Relaxed structures: Fm-3m PbS(100) on Fm-3m ZrO2(111)

3 cells of PbS(100) on 5 of ZrO2(111), with [001] along [1-21]; the film is strained by +4.7% and +0.7% in the plane and −0.7% along its normal. The learned potential PET-MAD placed the film on the substrate, for up to three pairs of terminations. DFT then relaxed up to 6 Å on each side of the interface, with the rest of the substrate held and the rest of the film rigid, and the same atoms of each slab alone.

The interface (70 O, 24 Pb, 24 S and 35 Zr atoms), relaxed in r2SCAN+rVV10:
153
Lattice="0 6.2226 0 -8.9815 -3.1113 0 0 0 56" pbc="T T F"
O -8.979 -1.037 6.787
O -5.386 -1.037 6.787
O -7.182 2.074 6.787
O -3.59 2.074 6.787
O -1.793 5.186 6.787
Zr -7.187 -0.008 7.581
Zr -3.594 -0.008 7.581
Zr -5.391 3.103 7.581
Zr -1.798 3.103 7.581
Zr -0.002 6.214 7.581
O -7.183 -2.076 8.321
O -8.979 1.035 8.321
O -5.387 1.035 8.321
O -1.794 1.035 8.321
O -3.591 4.146 8.321
O -7.184 -0.002 9.729
O -3.592 -0.002 9.729
O -5.388 3.109 9.729
O -1.796 3.109 9.729
O 0.001 6.22 9.729
Zr -7.19 -2.076 10.475
Zr -5.393 1.035 10.475
Zr -1.801 1.035 10.475
Zr -3.597 4.146 10.475
Zr -0.004 4.146 10.475
O -5.388 -1.039 11.204
O -7.184 2.072 11.204
O -3.592 2.072 11.204
O 0.001 2.073 11.204
O -1.796 5.184 11.204
O -7.185 -2.074 12.674
O -5.389 1.037 12.674
O -1.796 1.037 12.674
O -3.593 4.148 12.674
O 0 4.148 12.674
Zr -5.389 -1.037 13.407
Zr -7.185 2.074 13.407
Zr -3.593 2.074 13.407
Zr 0 2.074 13.407
Zr -1.796 5.186 13.407
O -7.185 0 14.14
O -3.593 0 14.14
O 0 0 14.14
O -5.389 3.111 14.14
O -1.796 3.111 14.14
O -5.389 -1.037 15.607
O -7.185 2.074 15.607
O -3.593 2.074 15.607
O 0 2.074 15.607
O -1.796 5.186 15.607
Zr -7.185 0 16.34
Zr -3.593 0 16.34
Zr 0 0 16.34
Zr -5.389 3.111 16.34
Zr -1.796 3.111 16.34
O -7.185 -2.074 17.073
O -5.389 1.037 17.073
O -1.796 1.037 17.073
O -3.593 4.148 17.073
O 0 4.148 17.073
O -7.185 0 18.54
O -3.593 0 18.54
O 0 0 18.54
O -5.389 3.111 18.54
O -1.796 3.111 18.54
Zr -7.185 -2.074 19.273
Zr -5.389 1.037 19.273
Zr -1.796 1.037 19.273
Zr -3.593 4.148 19.273
Zr 0 4.148 19.273
O -5.389 -1.037 20.007
O -7.185 2.074 20.007
O -3.593 2.074 20.007
O 0 2.074 20.007
O -1.796 5.186 20.007
O -1.796 0.958 21.437
O -7.157 -2.109 21.5
O -5.417 1.001 21.5
O -8.927 1.119 21.489
O -3.647 4.231 21.489
Zr -5.39 -1.032 22.185
Zr -7.184 2.08 22.186
Zr -3.517 2.086 22.232
Zr -0.075 2.087 22.231
Zr -1.796 5.161 22.23
O -1.796 3.101 22.639
O -7.258 -0.056 22.968
O -3.537 0.076 23.033
O -0.054 0.075 23.032
O -5.316 3.055 22.967
O -5.366 -1.027 24.316
O -7.207 2.086 24.316
O -1.795 4.981 24.436
O -3.395 2.191 24.479
O -0.199 2.189 24.479
Zr -7.21 0.002 25.023
Zr -5.364 3.114 25.022
Zr -3.623 0.008 25.124
Zr -8.952 3.119 25.123
Zr -1.796 3.173 25.582
O -7.193 -2.023 25.763
O -5.381 1.087 25.763
O -8.841 1.12 26.029
O -3.732 4.234 26.03
O -1.797 0.819 26.066
S -1.798 3.142 28.298
Pb -1.795 0.337 28.55
Pb -7.811 0.466 28.565
Pb -4.755 3.574 28.563
S -4.737 0.054 28.662
S -7.845 3.17 28.663
S -7.814 0.17 31.396
Pb -4.782 0.333 31.423
S -4.755 3.276 31.395
Pb -7.787 3.446 31.423
S -1.795 0.474 31.524
Pb -1.794 3.276 31.544
Pb -7.782 0.24 34.456
S -4.788 0.24 34.456
Pb -1.794 0.24 34.456
S -7.782 3.352 34.456
Pb -4.788 3.352 34.456
S -1.794 3.352 34.456
S -7.782 0.24 37.409
Pb -4.788 0.24 37.409
S -1.794 0.24 37.409
Pb -7.782 3.352 37.409
S -4.788 3.352 37.409
Pb -1.794 3.352 37.409
Pb -7.782 0.24 40.362
S -4.788 0.24 40.362
Pb -1.794 0.24 40.362
S -7.782 3.352 40.362
Pb -4.788 3.352 40.362
S -1.794 3.352 40.362
S -7.782 0.24 43.315
Pb -4.788 0.24 43.315
S -1.794 0.24 43.315
Pb -7.782 3.352 43.315
S -4.788 3.352 43.315
Pb -1.794 3.352 43.315
Pb -7.78 0.239 46.406
S -4.779 0.168 46.443
Pb -1.792 0.239 46.406
S -7.773 3.279 46.443
S -1.785 3.279 46.443
Pb -4.786 3.351 46.406
S -7.768 0.05 49.166
S -1.78 0.05 49.166
Pb -4.791 0.372 49.199
S -4.774 3.161 49.166
Pb -7.785 3.483 49.199
Pb -1.797 3.483 49.199

The strained slab of Fm-3m PbS(100) alone (24 Pb and 24 S atoms), relaxed in r2SCAN+rVV10:
48
Lattice="0 6.2226 0 -8.9815 -3.1113 0 0 0 34.56" pbc="T T F"
S -4.778 0.022 7.008
Pb -1.83 0.09 6.967
Pb -7.814 0.402 6.965
S -7.738 3.166 7.003
Pb -4.806 3.48 6.97
S -1.763 3.564 6.999
S -7.774 0.171 9.726
S -1.783 0.26 9.73
S -4.776 3.273 9.727
Pb -4.79 0.265 9.763
Pb -7.78 3.381 9.758
Pb -1.794 3.362 9.763
Pb -7.786 0.257 12.852
S -4.792 0.257 12.852
Pb -1.798 0.257 12.852
S -7.786 3.368 12.852
Pb -4.792 3.368 12.852
S -1.798 3.368 12.852
S -7.786 0.257 15.805
Pb -4.792 0.257 15.805
S -1.798 0.257 15.805
Pb -7.786 3.368 15.805
S -4.792 3.368 15.805
Pb -1.798 3.368 15.805
Pb -7.786 0.257 18.757
S -4.792 0.257 18.757
Pb -1.798 0.257 18.757
S -7.786 3.368 18.757
Pb -4.792 3.368 18.757
S -1.798 3.368 18.757
S -7.786 0.257 21.71
Pb -4.792 0.257 21.71
S -1.798 0.257 21.71
Pb -7.786 3.368 21.71
S -4.792 3.368 21.71
Pb -1.798 3.368 21.71
S -4.783 0.185 24.839
Pb -7.784 0.256 24.802
Pb -1.796 0.256 24.802
S -7.777 3.296 24.839
S -1.789 3.296 24.839
Pb -4.79 3.367 24.802
S -7.772 0.066 27.561
S -1.784 0.066 27.561
Pb -4.795 0.389 27.595
S -4.778 3.178 27.561
Pb -7.789 3.5 27.595
Pb -1.801 3.5 27.595
